Relaxed structures from a DFT study of these cases:
- a Si dangling bond (backed by two Si and one O) with B in place of the Si near the interface of Al2O3 on Si(001)
- a Si dangling bond (backed by two Si and one O) near the interface of Al2O3 on Si(001)

They can include metastable forms and reference structures, such as a clean host or a free molecule. Learned potentials proposed many of the starting structures, and made any amorphous part.

A periodic cell (Al54BH3O93Si103, charge -4), relaxed in r2SCAN:
254
Lattice="10.8885 0 0 0 10.8885 0 0.0498 0.3116 31.9149" pbc="T T T"
O 4.044 7.01 0.151
Si 0.205 5.472 0.383
Si 6.039 10.416 0.507
Si 8.429 2.584 0.556
Si 5.104 5.812 0.562
Si 10.82 0.475 0.712
Si 3.08 8.219 0.717
Si 7.766 8.745 0.669
B 3.114 2.547 1.016
Si 6.905 1.332 1.831
Si 3.978 4.126 1.826
Si 9.666 4.184 1.818
Si 1.383 6.986 1.814
Si 1.596 1.65 1.909
Si 6.812 6.932 1.859
Si 9.546 9.722 1.891
Si 4.344 9.665 1.995
Si 5.519 2.818 3.106
Si 8.265 5.567 3.141
Si 2.876 0.147 3.22
Si 2.729 5.599 3.223
Si 0.06 8.329 3.197
Si 0.048 2.841 3.281
Si 8.236 0.136 3.351
Si 5.559 8.244 3.379
Si 6.874 4.201 4.513
Si 4.196 1.517 4.591
Si 1.405 4.241 4.617
Si 4.098 6.919 4.639
Si 9.585 6.948 4.568
Si 1.449 9.687 4.565
Si 9.588 1.52 4.675
Si 6.903 9.632 4.706
Si 2.798 2.867 5.946
Si 5.513 5.553 5.928
Si 0.091 0.14 5.966
Si 5.516 0.147 6
Si 8.198 2.884 5.979
Si 0.055 5.6 5.971
Si 2.775 8.321 5.975
Si 8.268 8.276 6.017
Si 1.441 1.503 7.337
Si 4.157 4.216 7.318
Si 9.576 4.242 7.341
Si 6.86 6.916 7.334
Si 1.42 6.962 7.349
Si 9.629 9.672 7.344
Si 6.867 1.517 7.371
Si 4.131 9.672 7.353
Si 2.774 0.139 8.716
Si 8.259 0.144 8.699
Si 0.059 2.862 8.688
Si 5.49 2.876 8.708
Si 2.802 5.584 8.678
Si 8.225 5.59 8.713
Si 0.077 8.327 8.715
Si 5.506 8.297 8.692
Si 1.427 4.229 10.042
Si 6.892 9.659 10.048
Si 4.134 1.506 10.059
Si 9.597 1.506 10.099
Si 6.866 4.227 10.073
Si 4.155 6.931 10.075
Si 9.58 6.988 10.058
Si 1.413 9.678 10.107
Si 5.548 0.172 11.361
Si 2.753 2.84 11.391
Si 8.191 2.853 11.433
Si 0.066 5.62 11.361
Si 5.559 5.61 11.441
Si 2.777 8.284 11.413
Si 8.231 8.319 11.442
Si 0.057 0.15 11.482
Si 4.177 4.173 12.693
Si 9.55 4.298 12.696
Si 4.207 9.674 12.666
Si 1.422 1.525 12.838
Si 6.847 1.482 12.842
Si 1.397 6.932 12.787
Si 6.926 6.961 12.863
Si 9.538 9.688 12.859
Si 10.853 2.952 14.028
Si 2.833 5.516 13.983
Si 2.883 10.988 14.028
Si 10.9 8.278 14.146
Si 5.547 8.415 14.084
Si 5.466 2.849 14.157
Si 8.292 5.574 14.209
Si 8.162 0.164 14.275
Si 4.168 6.962 15.246
Si 1.453 4.189 15.344
Si 1.476 9.665 15.345
Si 4.103 1.468 15.547
Si 9.511 1.681 15.517
Si 6.853 4.188 15.521
Si 9.611 6.951 15.671
Si 6.772 9.689 15.705
Si 0.488 0.603 16.365
Si 2.152 2.279 16.517
Si 5.715 5.903 16.616
Si 2.692 8.126 16.587
Si 0.536 5.818 16.716
Si 7.968 2.729 17.027
Si 7.975 8.1 17.004
Si 5.6 0.438 17.061
O 1.595 7.016 17.179
O 6.855 6.906 17.315
O 6.969 1.392 17.522
H 4.928 5.349 17.739
H 0.161 0.299 17.799
O 3.59 8.721 17.789
O 2.17 2.379 18.201
O 0.424 5.059 18.182
O 8.509 8.749 18.392
O 8.297 3.335 18.478
O 5.199 0.385 18.729
Al 1.596 0.856 19.212
Al 1.041 3.628 19.198
O 1.492 10.027 19.299
Al 7.006 0.892 19.39
Al 3.711 8.274 19.443
O 8.769 0.604 19.601
O 2.474 4.668 19.606
O 5.41 7.61 19.62
O 0.334 2.051 19.673
Al 1.139 6.049 19.717
O 5.385 4.698 19.845
O 7.91 5.598 19.871
Al 8.634 9.627 19.922
Al 6.245 6.146 20.034
O 2.237 7.471 20.008
Al 7.651 3.761 20.14
O 10.678 7.211 20.091
O 6.58 2.298 20.323
O 6.904 10.163 20.326
Al 4.418 0.228 20.395
Al 0.844 8.779 20.355
O 2.869 1.067 20.474
O 0.232 4.687 20.543
Al 9.826 1.592 20.617
Al 3.874 4.421 20.588
Al 9.121 6.609 20.71
O 4.267 9.418 20.684
O 10.153 9.62 20.807
Al 6.002 8.721 20.962
O 8.074 8.089 21.09
O 9.072 3.121 21.171
O 4.108 3.022 21.643
O 6.109 6.595 21.793
O 5.222 0.733 21.913
O 10.585 0.922 22.043
Al 2.749 1.912 22.03
O 3.398 5.484 22.023
Al 5.839 2.507 22.078
O 6.933 4.051 22.07
Al 10.462 4.405 22.141
O 1.355 9.197 22.117
O 9.09 5.673 22.246
O 1.486 3.146 22.354
Al 10.614 10.024 22.518
O 6.194 9.132 22.728
Al 4.653 6.451 22.755
O 7.368 1.662 22.908
Al 8.2 8.425 22.89
Al 6.664 10.925 22.883
Al 8.321 3.119 22.986
Al 2.176 4.634 23.012
O 0.72 5.597 23.065
Al 7.214 5.568 23.117
O 3.967 7.949 23.237
O 9.987 8.283 23.185
O 8.346 10.203 23.223
O 2.109 0.893 23.299
Al 2.412 8.744 23.404
Al 0.393 1.77 23.537
O 10.061 3.151 23.461
O 5.334 2.768 23.984
O 5.481 5.565 23.996
Al 10.889 6.97 23.966
O 7.631 7.151 23.974
O 10.71 10.817 24.244
O 7.955 4.349 24.337
Al 4.959 9.188 24.253
O 2.994 4.082 24.443
O 5.757 10.825 24.489
O 1.454 7.834 24.585
O 3.202 9.773 24.655
Al 4.743 4.221 24.761
Al 9.089 10.511 24.83
Al 2.166 0.429 25.07
Al 5.112 1.433 25.08
O 1.032 2.022 25.311
O 10.228 6.146 25.369
O 3.469 1.529 25.579
Al 8.846 5.078 25.638
O 5.634 8.27 25.628
Al 7.345 7.701 25.666
O 8.504 9.075 25.677
Al 2.297 3.134 25.903
O 8.503 0.654 26.152
Al 1.946 8.407 26.236
O 1.453 10.205 26.449
O 4.498 4.429 26.527
O 1.787 4.912 26.494
O 7.687 6.119 26.467
O 5.872 2.055 26.572
O 3.394 7.399 26.833
O 9.857 4.271 26.887
Al 0.277 5.716 26.957
Al 7.355 1.422 27.206
Al 3.261 5.634 27.172
O 0.701 7.526 27.156
Al 8.193 9.79 27.345
Al 5.108 8.115 27.417
O 2.864 2.811 27.615
O 7.187 8.327 27.617
Al 4.711 2.892 27.695
Al 0.457 10.9 27.788
O 9.915 9.795 27.904
Al 9.702 3.033 28.092
O 7.985 2.674 28.226
Al 7.548 6.642 28.192
O 7.042 10.918 28.212
O 5.627 6.597 28.324
O 4.658 9.474 28.344
O 10.631 1.559 28.397
Al 10.589 8.196 28.457
O 9.311 7.04 28.609
O 0.474 5.439 28.784
O 4.482 1.408 28.862
O 1.87 11.071 28.933
Al 2.74 1.714 28.984
O 5.595 3.825 28.953
O 3.249 5.305 28.983
Al 5.437 10.78 29.135
O 7.94 5.24 29.262
Al 4.973 5.424 29.454
Al 7.253 3.668 29.561
O 9.979 3.608 29.746
Al 9.722 5.546 29.663
O 0.635 8.728 29.746
Al 1.736 4.665 29.783
O 1.696 2.824 29.951
Al 10.926 2.134 30.234
Al 1.515 10.02 30.349
O 5.768 10.839 30.84
O 0.499 0.466 31.048
O 5.602 5.556 31.032
O 7.599 3.16 31.151
O 10.008 6.237 31.231
H 8.232 8.688 31.195
O 1.457 5.068 31.447
O 2.707 9.529 31.437
O 9.863 1.995 31.889

A periodic cell (Al54BH3O93Si103, charge -3, net moment 1 μB), relaxed in r2SCAN:
254
Lattice="10.8885 0 0 0 10.8885 0 0.0498 0.3116 31.9149" pbc="T T T"
O 4.056 7.047 0.122
Si 0.194 5.496 0.357
Si 8.422 2.59 0.546
Si 5.094 5.837 0.545
Si 6.044 10.412 0.511
Si 10.79 0.472 0.698
Si 3.08 8.237 0.702
Si 7.765 8.734 0.657
B 2.872 2.763 1.077
Si 6.91 1.338 1.835
Si 4.024 4.144 1.828
Si 9.684 4.181 1.796
Si 6.82 6.919 1.844
Si 1.391 6.985 1.796
Si 1.575 1.59 1.923
Si 9.548 9.703 1.875
Si 4.343 9.66 2.003
Si 5.541 2.844 3.116
Si 8.276 5.554 3.129
Si 2.855 0.118 3.237
Si 2.734 5.583 3.205
Si 0.07 8.321 3.19
Si 8.242 0.125 3.338
Si 0.067 2.835 3.268
Si 5.57 8.235 3.368
Si 6.912 4.185 4.522
Si 4.196 1.517 4.569
Si 1.418 4.229 4.609
Si 4.117 6.894 4.621
Si 9.593 6.937 4.553
Si 1.46 9.647 4.581
Si 9.613 1.499 4.656
Si 6.91 9.624 4.695
Si 2.807 2.857 5.942
Si 5.532 5.534 5.919
Si 0.105 0.118 5.96
Si 5.518 0.143 5.979
Si 8.236 2.869 5.975
Si 0.062 5.59 5.958
Si 2.785 8.28 5.973
Si 8.277 8.265 6.005
Si 1.45 1.491 7.327
Si 6.883 1.501 7.349
Si 4.17 4.205 7.309
Si 9.6 4.224 7.336
Si 1.433 6.934 7.345
Si 6.872 6.902 7.322
Si 4.144 9.654 7.33
Si 9.639 9.655 7.334
Si 2.786 0.119 8.7
Si 8.267 0.127 8.69
Si 0.073 2.848 8.69
Si 5.507 2.863 8.693
Si 2.814 5.563 8.681
Si 8.238 5.572 8.703
Si 0.089 8.308 8.705
Si 5.516 8.285 8.682
Si 4.148 1.49 10.039
Si 1.44 4.21 10.043
Si 9.593 6.969 10.049
Si 6.898 9.647 10.041
Si 9.603 1.492 10.09
Si 6.877 4.212 10.064
Si 4.165 6.921 10.068
Si 1.424 9.662 10.095
Si 5.552 0.159 11.362
Si 2.772 2.824 11.389
Si 8.201 2.841 11.434
Si 0.074 5.601 11.363
Si 5.566 5.596 11.438
Si 2.788 8.275 11.415
Si 8.24 8.304 11.437
Si 0.061 0.13 11.476
Si 4.188 4.16 12.693
Si 9.56 4.282 12.701
Si 4.21 9.668 12.671
Si 1.428 1.509 12.824
Si 6.852 1.47 12.839
Si 1.404 6.921 12.783
Si 6.931 6.951 12.858
Si 9.544 9.673 12.854
Si 10.86 2.933 14.04
Si 2.842 5.504 13.993
Si 2.883 10.979 14.045
Si 5.552 8.406 14.092
Si 5.472 2.843 14.165
Si 8.297 5.561 14.216
Si 10.903 8.266 14.153
Si 8.168 0.145 14.276
Si 4.172 6.954 15.253
Si 1.457 4.181 15.351
Si 1.468 9.659 15.354
Si 9.514 1.66 15.522
Si 6.856 4.181 15.53
Si 4.107 1.463 15.558
Si 9.613 6.941 15.675
Si 6.775 9.68 15.715
Si 0.485 0.594 16.386
Si 2.158 2.276 16.546
Si 5.714 5.891 16.631
Si 2.693 8.122 16.597
Si 0.535 5.806 16.729
Si 7.97 2.72 17.043
Si 7.981 8.094 17.015
Si 5.596 0.431 17.085
O 1.595 7.007 17.165
O 6.862 6.897 17.303
O 6.968 1.384 17.524
H 0.162 0.298 17.817
H 4.927 5.338 17.751
O 3.595 8.717 17.792
O 2.173 2.369 18.22
O 0.426 5.047 18.185
O 8.519 8.747 18.392
O 8.302 3.336 18.483
O 5.187 0.387 18.737
Al 1.596 0.856 19.248
Al 1.032 3.63 19.227
O 1.498 10.027 19.292
Al 7.006 0.888 19.41
Al 3.719 8.27 19.45
O 8.767 0.605 19.605
O 2.467 4.666 19.618
O 5.42 7.612 19.61
O 0.327 2.049 19.678
Al 1.14 6.05 19.736
O 5.375 4.706 19.843
O 7.909 5.6 19.873
Al 8.635 9.623 19.929
Al 6.244 6.146 20.044
O 2.239 7.472 20.003
O 10.679 7.215 20.092
Al 7.654 3.765 20.155
O 6.578 2.304 20.323
O 6.901 10.154 20.314
Al 4.414 0.224 20.417
Al 0.847 8.783 20.36
O 2.867 1.066 20.497
O 0.214 4.695 20.544
Al 9.82 1.59 20.629
Al 3.872 4.425 20.599
Al 9.126 6.605 20.719
O 4.269 9.412 20.69
O 10.158 9.627 20.803
Al 6.008 8.713 20.97
O 8.079 8.091 21.091
O 9.072 3.12 21.177
O 4.108 3.026 21.649
O 6.105 6.613 21.793
O 5.232 0.734 21.916
O 10.586 0.922 22.047
Al 2.739 1.933 22.044
O 3.399 5.496 22.023
Al 5.839 2.512 22.087
O 6.933 4.059 22.067
O 1.356 9.205 22.117
Al 10.473 4.404 22.155
O 1.481 3.174 22.337
O 9.091 5.67 22.252
Al 10.61 10.026 22.522
O 6.199 9.139 22.731
Al 4.652 6.461 22.761
O 7.371 1.668 22.909
Al 8.198 8.432 22.895
Al 6.668 10.931 22.895
Al 8.322 3.126 22.993
Al 2.177 4.65 23.016
O 0.722 5.611 23.065
Al 7.215 5.573 23.124
O 3.967 7.957 23.24
O 9.986 8.29 23.182
O 8.349 10.21 23.223
O 2.097 0.913 23.306
Al 2.413 8.754 23.407
O 10.062 3.15 23.47
Al 0.375 1.757 23.559
O 5.339 2.772 23.986
O 5.483 5.568 23.993
Al 10.888 6.981 23.969
O 7.631 7.156 23.976
O 10.701 10.828 24.248
O 7.951 4.354 24.338
Al 4.959 9.198 24.257
O 2.996 4.083 24.438
O 5.763 10.832 24.496
O 1.452 7.847 24.586
O 3.207 9.791 24.645
Al 4.745 4.224 24.761
Al 9.082 10.516 24.837
Al 2.173 0.438 25.074
Al 5.115 1.44 25.086
O 1.027 2.024 25.322
O 10.222 6.156 25.366
O 3.471 1.541 25.578
Al 8.839 5.088 25.64
O 5.63 8.277 25.628
Al 7.341 7.71 25.669
O 8.503 9.08 25.681
Al 2.29 3.146 25.898
O 8.497 0.656 26.162
Al 1.937 8.415 26.241
O 1.45 10.214 26.442
O 4.496 4.438 26.523
O 1.782 4.926 26.482
O 7.68 6.129 26.468
O 5.867 2.061 26.58
O 3.389 7.413 26.829
O 9.85 4.278 26.88
Al 0.27 5.726 26.949
Al 7.351 1.428 27.215
Al 3.258 5.647 27.159
O 0.693 7.537 27.158
Al 5.104 8.128 27.418
Al 8.19 9.799 27.351
O 2.856 2.823 27.605
O 7.179 8.339 27.617
Al 4.702 2.902 27.695
Al 0.444 10.918 27.77
O 9.914 9.805 27.911
Al 9.695 3.049 28.092
O 7.98 2.684 28.231
Al 7.541 6.654 28.192
O 7.037 10.927 28.225
O 5.622 6.608 28.322
O 4.65 9.484 28.35
O 10.628 1.575 28.39
Al 10.585 8.204 28.466
O 9.3 7.056 28.613
O 0.457 5.445 28.769
O 4.463 1.418 28.87
O 1.852 11.071 28.923
Al 2.719 1.716 28.958
O 5.585 3.831 28.955
O 3.243 5.314 28.965
Al 5.427 10.791 29.14
O 7.932 5.249 29.258
Al 4.963 5.435 29.444
Al 7.245 3.68 29.559
Al 9.711 5.56 29.661
O 9.972 3.618 29.75
Al 1.729 4.677 29.758
O 0.626 8.712 29.771
O 1.696 2.832 29.943
Al 10.923 2.145 30.226
Al 1.501 10.022 30.342
O 5.747 10.861 30.852
O 0.493 0.476 31.043
O 5.587 5.557 31.026
O 7.576 3.173 31.155
O 9.966 6.251 31.237
H 8.221 8.69 31.178
O 1.443 5.144 31.395
O 2.699 9.57 31.446
O 9.839 1.988 31.872

A periodic cell (Al54BH3O93Si103, charge -2), relaxed in r2SCAN:
254
Lattice="10.8885 0 0 0 10.8885 0 0.0498 0.3116 31.9149" pbc="T T T"
O 3.974 7.054 0.102
O 1.384 4.147 0.325
Si 5.027 5.866 0.545
Si 5.981 10.411 0.511
Si 8.35 2.572 0.568
Si 0.175 5.296 0.635
Si 10.708 0.482 0.729
Si 3.016 8.233 0.74
Si 7.7 8.737 0.67
B 2.209 3.377 1.097
Si 6.838 1.324 1.849
Si 3.94 4.192 1.847
Si 1.461 1.642 1.941
Si 9.481 4.166 1.931
Si 6.728 6.946 1.867
Si 1.349 6.967 1.854
Si 9.475 9.709 1.89
Si 4.28 9.672 2.018
Si 5.427 2.822 3.113
Si 2.805 0.179 3.223
Si 8.13 5.593 3.207
Si 10.88 8.319 3.202
Si 10.843 2.848 3.344
Si 2.683 5.613 3.291
Si 8.176 0.125 3.36
Si 5.501 8.262 3.4
Si 6.774 4.192 4.544
Si 4.124 1.524 4.615
Si 9.516 6.953 4.589
Si 1.388 9.687 4.555
Si 9.52 1.489 4.711
Si 1.341 4.241 4.657
Si 4.069 6.928 4.68
Si 6.851 9.634 4.729
Si 0.038 0.124 5.981
Si 5.455 0.154 6.003
Si 2.741 2.861 5.972
Si 8.14 2.882 5.982
Si 5.449 5.549 5.968
Si 10.872 5.614 5.988
Si 2.711 8.321 5.974
Si 8.216 8.275 6.037
Si 1.384 1.494 7.347
Si 4.092 4.215 7.342
Si 9.518 4.237 7.346
Si 4.078 9.668 7.347
Si 6.814 1.512 7.372
Si 6.814 6.91 7.351
Si 1.363 6.966 7.355
Si 9.579 9.662 7.36
Si 2.728 0.134 8.713
Si 8.21 0.144 8.697
Si 5.441 2.874 8.707
Si 10.888 2.855 8.687
Si 2.744 5.591 8.686
Si 8.18 5.585 8.721
Si 0.029 8.32 8.724
Si 5.453 8.294 8.689
Si 1.373 4.223 10.038
Si 6.845 9.654 10.043
Si 4.093 1.498 10.053
Si 9.549 1.5 10.1
Si 6.821 4.218 10.074
Si 4.109 6.93 10.075
Si 9.539 6.978 10.064
Si 1.372 9.671 10.107
Si 5.505 0.168 11.362
Si 2.716 2.835 11.383
Si 8.153 2.848 11.438
Si 0.022 5.612 11.369
Si 5.515 5.607 11.439
Si 2.738 8.281 11.418
Si 8.188 8.314 11.439
Si 10.902 0.142 11.48
Si 4.139 4.167 12.687
Si 9.515 4.288 12.706
Si 4.167 9.672 12.668
Si 1.386 1.517 12.825
Si 6.812 1.474 12.841
Si 1.358 6.928 12.788
Si 6.886 6.957 12.859
Si 9.502 9.677 12.856
Si 10.825 2.944 14.04
Si 2.803 5.513 13.99
Si 2.845 10.982 14.041
Si 5.512 8.412 14.089
Si 5.43 2.85 14.153
Si 8.257 5.57 14.219
Si 10.863 8.272 14.16
Si 8.134 0.15 14.277
Si 4.136 6.96 15.25
Si 1.429 4.184 15.352
Si 1.435 9.661 15.362
Si 4.089 1.458 15.546
Si 9.491 1.663 15.518
Si 6.813 4.186 15.523
Si 9.585 6.937 15.686
Si 6.752 9.67 15.711
Si 0.463 0.603 16.394
Si 2.147 2.276 16.531
Si 5.678 5.897 16.629
Si 2.665 8.124 16.604
Si 0.516 5.805 16.739
Si 7.947 2.73 17.019
Si 7.952 8.086 17.024
Si 5.591 0.423 17.066
O 1.572 7.009 17.204
O 6.831 6.888 17.334
O 6.962 1.381 17.513
H 4.874 5.357 17.745
H 0.154 0.317 17.832
O 3.588 8.72 17.786
O 2.202 2.365 18.211
O 0.426 5.039 18.202
O 8.492 8.743 18.408
O 8.271 3.344 18.465
O 5.207 0.367 18.731
Al 1.622 0.858 19.233
Al 1.095 3.627 19.206
O 1.524 10.03 19.294
Al 7.024 0.894 19.381
Al 3.731 8.288 19.442
O 8.79 0.614 19.598
O 2.538 4.682 19.555
O 5.433 7.634 19.602
O 0.363 2.061 19.678
Al 1.181 6.055 19.701
O 5.472 4.694 19.825
O 7.946 5.625 19.849
Al 8.654 9.645 19.924
Al 6.285 6.178 19.985
O 2.264 7.478 20.013
Al 7.622 3.786 20.116
O 10.708 7.211 20.08
O 6.591 2.29 20.319
Al 0.874 8.781 20.347
O 6.92 10.184 20.348
Al 4.447 0.214 20.398
O 2.903 1.061 20.483
Al 3.936 4.431 20.542
Al 9.845 1.614 20.608
O 0.336 4.681 20.574
Al 9.138 6.647 20.683
O 4.288 9.409 20.707
O 10.183 9.629 20.803
Al 6.029 8.722 20.969
O 9.082 3.149 21.147
O 8.097 8.115 21.087
O 4.153 3.046 21.615
O 6.132 6.619 21.764
O 5.222 0.739 21.928
O 10.62 0.941 22.038
Al 2.842 1.897 22.039
O 3.433 5.498 21.98
Al 5.867 2.503 22.053
O 6.946 4.059 22.055
Al 10.45 4.449 22.118
O 1.395 9.215 22.111
O 9.105 5.706 22.219
O 1.552 3.101 22.378
Al 10.664 10.044 22.506
Al 4.677 6.47 22.727
O 6.228 9.138 22.741
O 7.384 1.67 22.901
Al 2.196 4.644 22.946
Al 8.232 8.448 22.882
Al 6.682 10.933 22.89
Al 8.344 3.123 22.953
O 0.742 5.604 23.053
Al 7.246 5.583 23.081
O 10.019 8.307 23.18
O 2.209 0.885 23.324
O 4.002 7.961 23.262
O 8.367 10.219 23.254
O 10.091 3.183 23.428
Al 2.449 8.773 23.403
Al 0.458 1.829 23.485
Al 0.042 6.993 23.94
O 5.316 2.736 23.963
O 5.507 5.58 23.974
O 7.678 7.153 23.954
O 10.78 10.82 24.24
O 7.979 4.357 24.302
Al 5.008 9.177 24.272
O 3.016 4.136 24.405
O 5.753 10.832 24.496
O 1.488 7.847 24.572
Al 4.771 4.213 24.689
O 3.222 9.753 24.733
Al 9.162 10.492 24.832
Al 2.167 0.457 25.083
Al 5.104 1.43 25.088
O 1.069 2.073 25.275
O 10.278 6.165 25.356
Al 8.901 5.061 25.589
Al 7.434 7.683 25.643
O 5.744 8.293 25.643
O 3.474 1.588 25.702
O 8.584 9.054 25.699
Al 2.34 3.178 25.841
O 8.58 0.618 26.182
Al 2.037 8.46 26.187
O 7.756 6.103 26.445
O 1.47 10.243 26.448
O 4.508 4.344 26.471
O 1.877 4.932 26.517
O 5.91 2.028 26.561
O 9.904 4.228 26.814
O 3.503 7.446 26.751
Al 0.314 5.756 26.909
Al 3.412 5.712 27.048
Al 7.39 1.388 27.183
O 0.834 7.536 27.175
Al 5.218 8.119 27.411
Al 8.257 9.769 27.36
O 2.74 2.904 27.741
Al 4.752 2.873 27.671
O 7.291 8.297 27.68
Al 0.455 10.876 27.771
O 9.967 9.746 27.946
Al 9.724 2.989 28.014
O 8.008 2.659 28.184
Al 7.656 6.597 28.174
O 7.081 10.902 28.218
O 5.692 6.554 28.256
O 10.69 1.549 28.352
O 4.715 9.447 28.352
O 9.482 6.891 28.53
Al 10.672 8.153 28.472
O 0.565 5.232 28.672
O 4.461 1.373 28.771
O 3.35 5.293 28.829
O 5.634 3.795 28.937
Al 1.95 4.199 28.893
Al 2.734 1.562 28.977
O 1.84 10.957 28.961
Al 5.479 10.762 29.127
O 8.003 5.232 29.296
Al 5.032 5.418 29.412
Al 7.311 3.649 29.535
Al 9.863 5.416 29.631
O 9.964 3.534 29.692
O 0.576 8.624 29.873
O 1.737 2.73 29.969
Al 10.908 2.115 30.247
Al 1.41 9.97 30.413
O 5.697 10.909 30.843
O 5.532 5.57 31.029
O 0.421 0.464 31.059
O 7.552 3.155 31.145
O 10.385 5.981 31.172
H 8.16 8.668 31.194
O 2.631 9.599 31.511
O 9.799 2.018 31.888
